Relaxed structures: Pm-3m RbCaF3(100) on Fd-3m Si(100)

4 cells of RbCaF3(100) on 5 of Si(100), with [001] along [01-3]; the film is strained by −3.2% and −3.2% in the plane and +1.4% along its normal. The learned potential PET-MAD placed the film on the substrate, for up to three pairs of terminations. DFT then relaxed up to 6 Å on each side of the interface, with the rest of the substrate held and the rest of the film rigid, and the same atoms of each slab alone.

The interface (20 Ca, 60 F, 10 H, 20 Rb and 85 Si atoms), relaxed in r2SCAN+rVV10:
195
Lattice="3.8403 7.6806 0 -7.6806 3.8403 0 0 0 60.48" pbc="T T F"
H -1.918 1.659 7.259
H -5.758 5.5 7.259
H -1.918 5.5 7.259
H 1.923 5.5 7.259
H -1.918 9.34 7.259
H -5.766 3.691 8.409
H -1.926 3.691 8.409
H -5.766 7.531 8.409
H -1.926 7.531 8.409
H 1.915 7.531 8.409
Si -1.92 2.223 8.633
Si -5.761 6.063 8.633
Si -1.92 6.063 8.633
Si 1.92 6.063 8.633
Si -1.92 9.904 8.633
Si -0.001 1.895 9.924
Si -3.842 5.736 9.924
Si -0.001 5.736 9.924
Si -3.842 9.576 9.924
Si -0.001 9.576 9.924
Si -3.84 3.818 11.28
Si 0 3.818 11.28
Si -3.84 7.658 11.28
Si 0 7.658 11.28
Si -3.84 11.498 11.28
Si -5.761 3.842 12.636
Si -1.921 3.842 12.636
Si 1.92 3.842 12.636
Si -1.921 7.683 12.636
Si 1.92 7.683 12.636
Si -1.92 1.92 13.991
Si -5.76 5.76 13.991
Si -1.92 5.76 13.991
Si 1.92 5.76 13.991
Si -1.92 9.601 13.991
Si -3.84 1.92 15.349
Si 0 1.92 15.349
Si -3.84 5.76 15.349
Si 0 5.76 15.349
Si -3.84 9.601 15.349
Si 0 0 16.706
Si -3.84 3.84 16.706
Si 0 3.84 16.706
Si -3.84 7.681 16.706
Si 0 7.681 16.706
Si -5.76 3.84 18.064
Si -1.92 3.84 18.064
Si 1.92 3.84 18.064
Si -1.92 7.681 18.064
Si 1.92 7.681 18.064
Si -1.92 1.92 19.422
Si -5.76 5.76 19.422
Si -1.92 5.76 19.422
Si 1.92 5.76 19.422
Si -1.92 9.601 19.422
Si -3.84 1.92 20.78
Si 0 1.92 20.78
Si -3.84 5.76 20.78
Si 0 5.76 20.78
Si -3.84 9.601 20.78
Si 0 0 22.137
Si -3.84 3.84 22.137
Si 0 3.84 22.137
Si -3.84 7.681 22.137
Si 0 7.681 22.137
Si -5.76 3.84 23.495
Si -1.92 3.84 23.495
Si 1.92 3.84 23.495
Si -1.92 7.681 23.495
Si 1.92 7.681 23.495
Si -1.92 1.92 24.853
Si -5.76 5.76 24.853
Si -1.92 5.76 24.853
Si 1.92 5.76 24.853
Si -1.92 9.601 24.853
Si 0.004 1.859 26.21
Si -3.835 1.978 26.186
Si 0.001 5.692 26.197
Si -3.836 5.837 26.201
Si -3.843 9.576 26.261
Si -0.039 7.677 27.417
Si -3.807 3.937 27.525
Si -0.049 3.735 27.585
Si 3.819 7.663 27.638
Si -3.835 7.682 27.683
Si -5.678 3.844 28.911
Si -1.808 7.649 28.919
Si 1.789 7.684 28.895
Si 1.869 3.766 29.035
Si -1.94 3.867 28.985
Si -2.837 1.915 30.044
Si 1.045 5.769 30.049
Si -6.441 5.649 30.187
Si -1.384 9.596 30.168
Si -1.343 5.758 30.272
F -2.368 1.671 31.719
F 1.726 5.931 31.67
Ca 3.151 7.961 32.783
Ca 1.09 3.919 32.991
Ca -2.571 6.025 33.021
Ca -0.85 9.891 33.044
F -4.503 7.158 33.073
F -3.62 4.085 33.252
F -1.38 7.838 33.431
F -2.829 10.701 33.439
F 0.11 2.083 33.588
F -0.685 4.985 33.576
F 2.622 7.735 34.96
F 1.381 4.136 35.214
Rb -1.776 3.156 35.341
Rb -5.463 5.038 35.256
F -2.78 6.008 35.278
Rb -3.598 8.774 35.313
F -0.603 9.827 35.26
Rb 0.094 6.851 35.462
F 0.175 2.115 37.473
F -3.665 4.035 37.473
Ca 1.135 4.035 37.473
F -0.785 4.995 37.473
Ca -2.705 5.955 37.473
F 2.096 5.955 37.473
F -4.625 6.915 37.473
F -1.745 7.875 37.473
Ca 3.056 7.875 37.473
F 1.135 8.835 37.473
Ca -0.785 9.795 37.473
F -2.705 10.755 37.473
Rb -1.745 3.075 39.723
F 1.135 4.035 39.723
Rb -5.585 4.995 39.723
F -2.705 5.955 39.723
Rb 0.175 6.915 39.723
F 3.056 7.875 39.723
Rb -3.665 8.835 39.723
F -0.785 9.795 39.723
F 0.175 2.115 41.974
F -3.665 4.035 41.974
Ca 1.135 4.035 41.974
F -0.785 4.995 41.974
Ca -2.705 5.955 41.974
F 2.096 5.955 41.974
F -4.625 6.915 41.974
F -1.745 7.875 41.974
Ca 3.056 7.875 41.974
F 1.135 8.835 41.974
Ca -0.785 9.795 41.974
F -2.705 10.755 41.974
Rb -1.745 3.075 44.224
F 1.135 4.035 44.224
Rb -5.585 4.995 44.224
F -2.705 5.955 44.224
Rb 0.175 6.915 44.224
F 3.056 7.875 44.224
Rb -3.665 8.835 44.224
F -0.785 9.795 44.224
F 0.175 2.115 46.475
F -3.665 4.035 46.475
Ca 1.135 4.035 46.475
F -0.785 4.995 46.475
Ca -2.705 5.955 46.475
F 2.096 5.955 46.475
F -4.625 6.915 46.475
F -1.745 7.875 46.475
Ca 3.056 7.875 46.475
F 1.135 8.835 46.475
Ca -0.785 9.795 46.475
F -2.705 10.755 46.475
Rb -1.751 3.074 48.7
F 1.134 4.038 48.718
Rb -5.591 4.994 48.7
F -2.706 5.958 48.718
Rb 0.169 6.914 48.7
F 3.055 7.878 48.718
Rb -3.671 8.834 48.7
F -0.786 9.798 48.718
F 0.162 2.12 50.949
F -3.678 4.04 50.949
F -0.793 4.991 50.949
F 2.082 5.96 50.949
F -4.633 6.911 50.949
F -1.758 7.881 50.949
F 1.127 8.831 50.949
F -2.713 10.751 50.949
Ca 1.13 4.035 50.977
Ca -2.711 5.955 50.977
Ca 3.05 7.876 50.977
Ca -0.79 9.796 50.977
Rb -1.748 3.08 53.056
Rb -5.588 5 53.056
Rb 0.172 6.92 53.056
Rb -3.668 8.84 53.056
F 1.137 4.042 53.213
F -2.704 5.962 53.213
F 3.057 7.882 53.213
F -0.783 9.802 53.213

The strained slab of Pm-3m RbCaF3(100) alone (20 Ca, 60 F and 20 Rb atoms), relaxed in r2SCAN+rVV10:
100
Lattice="3.8403 7.6806 0 -7.6806 3.8403 0 0 0 33.6" pbc="T T F"
F -2.497 1.45 6.704
F 0.543 1.925 6.729
Ca 1.183 4.006 6.726
F -3.941 4.17 6.715
F -0.899 4.643 6.706
Ca -2.656 5.927 6.726
F 1.818 6.088 6.715
F -4.416 7.21 6.707
F -1.375 7.687 6.725
Ca 3.101 7.846 6.726
Ca -0.737 9.769 6.726
F -2.819 10.405 6.713
Rb -1.696 3.048 8.936
F 1.186 4.007 8.925
Rb -5.534 4.967 8.945
F -2.656 5.923 8.925
Rb 0.225 6.89 8.946
F 3.097 7.843 8.925
Rb -3.616 8.807 8.94
F -0.734 9.769 8.925
F 0.227 2.084 11.177
F -3.613 4.004 11.177
Ca 1.187 4.004 11.177
F -0.733 4.964 11.177
Ca -2.653 5.924 11.177
F 2.147 5.924 11.177
F -4.573 6.885 11.177
F -1.693 7.845 11.177
Ca 3.107 7.845 11.177
F 1.187 8.805 11.177
Ca -0.733 9.765 11.177
F -2.653 10.725 11.177
Rb -1.693 3.044 13.427
F 1.187 4.004 13.427
Rb -5.533 4.964 13.427
F -2.653 5.924 13.427
Rb 0.227 6.885 13.427
F 3.107 7.845 13.427
Rb -3.613 8.805 13.427
F -0.733 9.765 13.427
F 0.227 2.084 15.678
F -3.613 4.004 15.678
Ca 1.187 4.004 15.678
F -0.733 4.964 15.678
Ca -2.653 5.924 15.678
F 2.147 5.924 15.678
F -4.573 6.885 15.678
F -1.693 7.845 15.678
Ca 3.107 7.845 15.678
F 1.187 8.805 15.678
Ca -0.733 9.765 15.678
F -2.653 10.725 15.678
Rb -1.693 3.044 17.929
F 1.187 4.004 17.929
Rb -5.533 4.964 17.929
F -2.653 5.924 17.929
Rb 0.227 6.885 17.929
F 3.107 7.845 17.929
Rb -3.613 8.805 17.929
F -0.733 9.765 17.929
F 0.227 2.084 20.179
F -3.613 4.004 20.179
Ca 1.187 4.004 20.179
F -0.733 4.964 20.179
Ca -2.653 5.924 20.179
F 2.147 5.924 20.179
F -4.573 6.885 20.179
F -1.693 7.845 20.179
Ca 3.107 7.845 20.179
F 1.187 8.805 20.179
Ca -0.733 9.765 20.179
F -2.653 10.725 20.179
Rb -1.699 3.043 22.404
F 1.186 4.007 22.422
Rb -5.539 4.963 22.404
F -2.654 5.927 22.422
Rb 0.221 6.883 22.404
F 3.106 7.848 22.422
Rb -3.619 8.803 22.404
F -0.734 9.768 22.422
F 0.213 2.09 24.653
F -3.627 4.01 24.653
Ca 1.181 4.005 24.681
F -0.741 4.96 24.653
Ca -2.659 5.925 24.681
F 2.134 5.93 24.653
F -4.582 6.88 24.653
F -1.707 7.85 24.653
Ca 3.102 7.845 24.681
F 1.179 8.8 24.653
Ca -0.739 9.765 24.681
F -2.662 10.72 24.653
Rb -1.696 3.049 26.76
Rb -5.536 4.969 26.76
Rb 0.224 6.889 26.76
Rb -3.616 8.809 26.76
F 1.188 4.011 26.917
F -2.652 5.931 26.917
F 3.109 7.851 26.917
F -0.732 9.772 26.917

The interface (20 Ca, 60 F, 10 H, 20 Rb and 85 Si atoms), relaxed in r2SCAN+rVV10:
195
Lattice="3.8403 7.6806 0 -7.6806 3.8403 0 0 0 60.48" pbc="T T F"
H -1.918 1.659 7.094
H -5.758 5.5 7.094
H -1.918 5.5 7.094
H 1.923 5.5 7.094
H -1.918 9.34 7.094
H -5.766 3.691 8.244
H -1.926 3.691 8.244
H -5.766 7.531 8.244
H -1.926 7.531 8.244
H 1.915 7.531 8.244
Si -1.92 2.223 8.468
Si -5.761 6.063 8.468
Si -1.92 6.063 8.468
Si 1.92 6.063 8.468
Si -1.92 9.904 8.468
Si -0.001 1.895 9.759
Si -3.842 5.736 9.759
Si -0.001 5.736 9.759
Si -3.842 9.576 9.759
Si -0.001 9.576 9.759
Si -3.84 3.818 11.116
Si 0 3.818 11.116
Si -3.84 7.658 11.116
Si 0 7.658 11.116
Si -3.84 11.498 11.116
Si -5.761 3.842 12.472
Si -1.921 3.842 12.472
Si 1.92 3.842 12.472
Si -1.921 7.683 12.472
Si 1.92 7.683 12.472
Si -1.92 1.92 13.826
Si -5.76 5.76 13.826
Si -1.92 5.76 13.826
Si 1.92 5.76 13.826
Si -1.92 9.601 13.826
Si -3.84 1.92 15.184
Si 0 1.92 15.184
Si -3.84 5.76 15.184
Si 0 5.76 15.184
Si -3.84 9.601 15.184
Si 0 0 16.542
Si -3.84 3.84 16.542
Si 0 3.84 16.542
Si -3.84 7.681 16.542
Si 0 7.681 16.542
Si -5.76 3.84 17.899
Si -1.92 3.84 17.899
Si 1.92 3.84 17.899
Si -1.92 7.681 17.899
Si 1.92 7.681 17.899
Si -1.92 1.92 19.257
Si -5.76 5.76 19.257
Si -1.92 5.76 19.257
Si 1.92 5.76 19.257
Si -1.92 9.601 19.257
Si -3.84 1.92 20.615
Si 0 1.92 20.615
Si -3.84 5.76 20.615
Si 0 5.76 20.615
Si -3.84 9.601 20.615
Si 0 0 21.973
Si -3.84 3.84 21.973
Si 0 3.84 21.973
Si -3.84 7.681 21.973
Si 0 7.681 21.973
Si -5.76 3.84 23.331
Si -1.92 3.84 23.331
Si 1.92 3.84 23.331
Si -1.92 7.681 23.331
Si 1.92 7.681 23.331
Si -1.92 1.92 24.688
Si -5.76 5.76 24.688
Si -1.92 5.76 24.688
Si 1.92 5.76 24.688
Si -1.92 9.601 24.688
Si -0.006 1.995 26.032
Si -3.849 5.682 26.026
Si 0.009 9.536 26.037
Si -3.836 9.681 26.029
Si 0 5.766 26.108
Si -3.844 7.68 27.245
Si 0.017 0.117 27.405
Si -3.856 3.736 27.416
Si -0.008 3.851 27.499
Si 0.01 7.679 27.505
Si -5.674 7.571 28.746
Si -2.017 7.775 28.741
Si -5.765 3.836 28.793
Si -1.945 3.665 28.865
Si 1.959 7.845 28.862
Si -2.87 5.717 29.429
Si 2.877 5.777 29.424
Si -5.092 5.711 30.063
Si -2.594 9.636 30.074
Si -1.439 1.926 30.459
F -2.761 1.889 31.538
Rb -1.134 8.506 33.048
Rb 1.168 2.976 33.061
Rb -3.04 4.889 33.063
Rb 3.027 6.532 33.078
F -5.732 3.821 33.234
F 0.042 5.756 33.151
F -3.834 7.648 33.254
F -0.271 0.502 35.317
F -0.542 3.563 35.284
Ca -0.003 5.739 35.336
F 0.519 7.918 35.327
F -3.589 3.299 35.369
Ca -5.77 3.822 35.389
Ca -3.839 7.654 35.445
Ca -1.929 1.9 35.52
F 2.133 5.211 35.481
F -5.242 5.958 35.519
F -2.143 6.246 35.463
F -2.456 9.364 35.5
F -0.011 5.739 37.649
F -1.913 1.902 37.681
Rb 0.972 2.913 37.726
F -5.781 3.823 37.673
Rb -2.927 4.817 37.725
Rb 2.91 6.674 37.721
F -3.839 7.664 37.698
Rb -0.989 8.585 37.724
F -0.008 0.945 39.922
Ca -1.928 1.905 39.922
F -3.848 2.865 39.922
Ca -5.769 3.826 39.922
F -0.968 3.825 39.922
F 1.912 4.786 39.922
F -4.809 5.746 39.922
Ca -0.008 5.746 39.922
F -1.928 6.706 39.922
Ca -3.848 7.666 39.922
F 0.952 7.666 39.922
F -2.888 9.586 39.922
F -1.928 1.905 42.172
Rb 0.952 2.865 42.172
F -5.769 3.826 42.172
Rb -2.888 4.786 42.172
F -0.008 5.746 42.172
Rb 2.872 6.706 42.172
F -3.848 7.666 42.172
Rb -0.968 8.626 42.172
F -0.008 0.945 44.423
Ca -1.928 1.905 44.423
F -3.848 2.865 44.423
Ca -5.769 3.826 44.423
F -0.968 3.825 44.423
F 1.912 4.786 44.423
F -4.809 5.746 44.423
Ca -0.008 5.746 44.423
F -1.928 6.706 44.423
Ca -3.848 7.666 44.423
F 0.952 7.666 44.423
F -2.888 9.586 44.423
F -1.928 1.905 46.674
Rb 0.952 2.865 46.674
F -5.769 3.826 46.674
Rb -2.888 4.786 46.674
F -0.008 5.746 46.674
Rb 2.872 6.706 46.674
F -3.848 7.666 46.674
Rb -0.968 8.626 46.674
F -0.008 0.945 48.924
Ca -1.928 1.905 48.924
F -3.848 2.865 48.924
Ca -5.769 3.826 48.924
F -0.968 3.825 48.924
F 1.912 4.786 48.924
F -4.809 5.746 48.924
Ca -0.008 5.746 48.924
F -1.928 6.706 48.924
Ca -3.848 7.666 48.924
F 0.952 7.666 48.924
F -2.888 9.586 48.924
F -1.929 1.906 51.168
Rb 0.948 2.867 51.184
F -5.77 3.827 51.168
Rb -2.892 4.787 51.184
F -0.009 5.747 51.168
Rb 2.869 6.707 51.184
F -3.849 7.667 51.168
Rb -0.972 8.628 51.184
F -0.012 0.943 53.376
Ca -1.93 1.907 53.359
F -3.853 2.863 53.376
Ca -5.771 3.827 53.359
F -0.976 3.83 53.384
F 1.908 4.783 53.376
F -4.816 5.75 53.384
Ca -0.01 5.747 53.359
F -1.932 6.703 53.376
Ca -3.851 7.667 53.359
F 0.944 7.67 53.384
F -2.896 9.59 53.384

The strained slab of Pm-3m RbCaF3(100) alone (20 Ca, 60 F and 20 Rb atoms), relaxed in r2SCAN+rVV10:
100
Lattice="3.8403 7.6806 0 -7.6806 3.8403 0 0 0 33.6" pbc="T T F"
F -1.947 1.922 6.689
Rb 0.942 2.877 6.741
F -5.777 3.835 6.688
Rb -2.911 4.8 6.737
F -0.02 5.764 6.686
Rb 2.872 6.714 6.738
F -3.873 7.685 6.689
Rb -0.952 8.622 6.736
Ca -1.94 1.919 8.932
Ca -5.78 3.834 8.934
Ca -0.024 5.759 8.933
Ca -3.862 7.682 8.934
F 0.208 1.412 8.954
F -4.091 2.416 8.958
F -1.444 4.07 8.956
F 1.667 4.34 8.963
F -4.368 5.534 8.959
F -1.716 7.175 8.953
F 1.392 7.452 8.95
F -3.367 9.833 8.97
F -1.94 1.913 11.196
F -5.777 3.837 11.197
F -0.023 5.76 11.196
F -3.86 7.673 11.198
Rb 0.942 2.879 11.274
Rb -2.904 4.802 11.275
Rb 2.854 6.723 11.278
Rb -0.981 8.637 11.275
F -0.019 0.955 13.452
Ca -1.939 1.916 13.452
F -3.859 2.876 13.452
Ca -5.779 3.836 13.452
F -0.979 3.836 13.452
F 1.901 4.796 13.452
F -4.819 5.756 13.452
Ca -0.019 5.756 13.452
F -1.939 6.716 13.452
Ca -3.859 7.676 13.452
F 0.941 7.676 13.452
F -2.899 9.596 13.452
F -1.939 1.916 15.702
Rb 0.941 2.876 15.702
F -5.779 3.836 15.702
Rb -2.899 4.796 15.702
F -0.019 5.756 15.702
Rb 2.862 6.716 15.702
F -3.859 7.676 15.702
Rb -0.979 8.636 15.702
F -0.019 0.955 17.953
Ca -1.939 1.916 17.953
F -3.859 2.876 17.953
Ca -5.779 3.836 17.953
F -0.979 3.836 17.953
F 1.901 4.796 17.953
F -4.819 5.756 17.953
Ca -0.019 5.756 17.953
F -1.939 6.716 17.953
Ca -3.859 7.676 17.953
F 0.941 7.676 17.953
F -2.899 9.596 17.953
F -1.939 1.916 20.203
Rb 0.941 2.876 20.203
F -5.779 3.836 20.203
Rb -2.899 4.796 20.203
F -0.019 5.756 20.203
Rb 2.862 6.716 20.203
F -3.859 7.676 20.203
Rb -0.979 8.636 20.203
F -0.019 0.955 22.454
Ca -1.939 1.916 22.454
F -3.859 2.876 22.454
Ca -5.779 3.836 22.454
F -0.979 3.836 22.454
F 1.901 4.796 22.454
F -4.819 5.756 22.454
Ca -0.019 5.756 22.454
F -1.939 6.716 22.454
Ca -3.859 7.676 22.454
F 0.941 7.676 22.454
F -2.899 9.596 22.454
F -1.94 1.917 24.698
Rb 0.938 2.877 24.714
F -5.78 3.837 24.698
Rb -2.902 4.797 24.714
F -0.02 5.757 24.698
Rb 2.858 6.718 24.714
F -3.86 7.677 24.698
Rb -0.982 8.638 24.714
F -0.023 0.953 26.906
Ca -1.941 1.917 26.889
F -3.863 2.873 26.906
Ca -5.781 3.837 26.889
F -0.987 3.84 26.914
F 1.897 4.793 26.906
F -4.827 5.76 26.914
Ca -0.021 5.757 26.889
F -1.943 6.713 26.906
Ca -3.861 7.677 26.889
F 0.934 7.68 26.914
F -2.907 9.6 26.914
